Relaxed structures from a DFT study of Ru (P63/mmc); in tension along [0001]

They can include metastable forms, forms that only their symmetry keeps from distorting, and reference structures, such as a clean host or a free molecule. Many lattices were held, and may come from another functional.

The crystal (Ru), relaxed in r2SCAN with its tensile strain held at 1% and its other strains free:
{"group": "P6_3/mmc", "cell": {"a": 2.698, "c": 4.303}, "sites": [["Ru", "2c", "1/3", "2/3", 0.25]]}

The crystal (Ru), relaxed in r2SCAN with its tensile strain held at 2.5% and its other strains free:
{"group": "P6_3/mmc", "cell": {"a": 2.689, "c": 4.367}, "sites": [["Ru", "2c", "1/3", "2/3", 0.25]]}

The crystal (Ru), relaxed in r2SCAN with its tensile strain held at 5% and its other strains free:
{"group": "P6_3/mmc", "cell": {"a": 2.678, "c": 4.473}, "sites": [["Ru", "2c", "1/3", "2/3", 0.25]]}

The crystal (Ru), relaxed in r2SCAN with its tensile strain held at 7.5% and its other strains free:
{"group": "P6_3/mmc", "cell": {"a": 2.668, "c": 4.58}, "sites": [["Ru", "2c", "1/3", "2/3", 0.25]]}

The crystal (Ru), relaxed in r2SCAN with its tensile strain held at 10% and its other strains free:
{"group": "P6_3/mmc", "cell": {"a": 2.658, "c": 4.686}, "sites": [["Ru", "2c", "1/3", "2/3", 0.25]]}

The crystal (Ru), relaxed in r2SCAN with its tensile strain held at 12.5% and its other strains free:
{"group": "P6_3/mmc", "cell": {"a": 2.65, "c": 4.793}, "sites": [["Ru", "2c", "1/3", "2/3", 0.25]]}

The crystal (Ru), relaxed in r2SCAN with its tensile strain held at 15% and its other strains free:
{"group": "P6_3/mmc", "cell": {"a": 2.639, "c": 4.899}, "sites": [["Ru", "2c", "1/3", "2/3", 0.25]]}

The crystal (Ru), relaxed in r2SCAN with its tensile strain held at 20% and its other strains free:
{"group": "P6_3/mmc", "cell": {"a": 2.617, "c": 5.112}, "sites": [["Ru", "2c", "1/3", "2/3", 0.25]]}

The crystal (Ru), relaxed in r2SCAN with its tensile strain held at 22.5% and its other strains free:
{"group": "P6_3/mmc", "cell": {"a": 2.605, "c": 5.219}, "sites": [["Ru", "2c", "1/3", "2/3", 0.25]]}

The crystal (Ru), relaxed in r2SCAN with its tensile strain held at 17.5% and its other strains free:
{"group": "P6_3/mmc", "cell": {"a": 2.628, "c": 5.006}, "sites": [["Ru", "2c", "1/3", "2/3", 0.25]]}

The crystal (Ru), relaxed in PBEsol with its tensile strain held at 1% and its other strains free:
{"group": "P6_3/mmc", "cell": {"a": 2.686, "c": 4.29}, "sites": [["Ru", "2c", "1/3", "2/3", 0.25]]}

The crystal (Ru), relaxed in PBEsol with its tensile strain held at 2.5% and its other strains free:
{"group": "P6_3/mmc", "cell": {"a": 2.677, "c": 4.353}, "sites": [["Ru", "2c", "1/3", "2/3", 0.25]]}

The crystal (Ru), relaxed in PBEsol with its tensile strain held at 5% and its other strains free:
{"group": "P6_3/mmc", "cell": {"a": 2.665, "c": 4.459}, "sites": [["Ru", "2c", "1/3", "2/3", 0.25]]}

The crystal (Ru), relaxed in PBEsol with its tensile strain held at 7.5% and its other strains free:
{"group": "P6_3/mmc", "cell": {"a": 2.656, "c": 4.566}, "sites": [["Ru", "2c", "1/3", "2/3", 0.25]]}

The crystal (Ru), relaxed in PBEsol with its tensile strain held at 10% and its other strains free:
{"group": "P6_3/mmc", "cell": {"a": 2.647, "c": 4.672}, "sites": [["Ru", "2c", "1/3", "2/3", 0.25]]}

The crystal (Ru), relaxed in PBEsol with its tensile strain held at 12.5% and its other strains free:
{"group": "P6_3/mmc", "cell": {"a": 2.639, "c": 4.778}, "sites": [["Ru", "2c", "1/3", "2/3", 0.25]]}

The crystal (Ru), relaxed in PBEsol with its tensile strain held at 15% and its other strains free:
{"group": "P6_3/mmc", "cell": {"a": 2.628, "c": 4.884}, "sites": [["Ru", "2c", "1/3", "2/3", 0.25]]}

The crystal (Ru), relaxed in PBEsol with its tensile strain held at 20% and its other strains free:
{"group": "P6_3/mmc", "cell": {"a": 2.606, "c": 5.097}, "sites": [["Ru", "2c", "1/3", "2/3", 0.25]]}

The crystal (Ru), relaxed in PBEsol with its tensile strain held at 22.5% and its other strains free:
{"group": "P6_3/mmc", "cell": {"a": 2.595, "c": 5.203}, "sites": [["Ru", "2c", "1/3", "2/3", 0.25]]}

The crystal (Ru), relaxed in PBEsol with its tensile strain held at 17.5% and its other strains free:
{"group": "P6_3/mmc", "cell": {"a": 2.617, "c": 4.99}, "sites": [["Ru", "2c", "1/3", "2/3", 0.25]]}

The crystal (Ru), relaxed in RPBE with its tensile strain held at 1% and its other strains free:
{"group": "P6_3/mmc", "cell": {"a": 2.729, "c": 4.354}, "sites": [["Ru", "2c", "1/3", "2/3", 0.25]]}

The crystal (Ru), relaxed in RPBE with its tensile strain held at 2.5% and its other strains free:
{"group": "P6_3/mmc", "cell": {"a": 2.721, "c": 4.419}, "sites": [["Ru", "2c", "1/3", "2/3", 0.25]]}

The crystal (Ru), relaxed in RPBE with its tensile strain held at 5% and its other strains free:
{"group": "P6_3/mmc", "cell": {"a": 2.709, "c": 4.527}, "sites": [["Ru", "2c", "1/3", "2/3", 0.25]]}

The crystal (Ru), relaxed in RPBE with its tensile strain held at 7.5% and its other strains free:
{"group": "P6_3/mmc", "cell": {"a": 2.699, "c": 4.635}, "sites": [["Ru", "2c", "1/3", "2/3", 0.25]]}

The crystal (Ru), relaxed in RPBE with its tensile strain held at 10% and its other strains free:
{"group": "P6_3/mmc", "cell": {"a": 2.69, "c": 4.742}, "sites": [["Ru", "2c", "1/3", "2/3", 0.25]]}

The crystal (Ru), relaxed in RPBE with its tensile strain held at 12.5% and its other strains free:
{"group": "P6_3/mmc", "cell": {"a": 2.683, "c": 4.85}, "sites": [["Ru", "2c", "1/3", "2/3", 0.25]]}

The crystal (Ru), relaxed in RPBE with its tensile strain held at 15% and its other strains free:
{"group": "P6_3/mmc", "cell": {"a": 2.672, "c": 4.958}, "sites": [["Ru", "2c", "1/3", "2/3", 0.25]]}

The crystal (Ru), relaxed in RPBE with its tensile strain held at 20% and its other strains free:
{"group": "P6_3/mmc", "cell": {"a": 2.65, "c": 5.173}, "sites": [["Ru", "2c", "1/3", "2/3", 0.25]]}

The crystal (Ru), relaxed in RPBE with its tensile strain held at 22.5% and its other strains free:
{"group": "P6_3/mmc", "cell": {"a": 2.639, "c": 5.281}, "sites": [["Ru", "2c", "1/3", "2/3", 0.25]]}

The crystal (Ru), relaxed in RPBE with its tensile strain held at 17.5% and its other strains free:
{"group": "P6_3/mmc", "cell": {"a": 2.661, "c": 5.066}, "sites": [["Ru", "2c", "1/3", "2/3", 0.25]]}
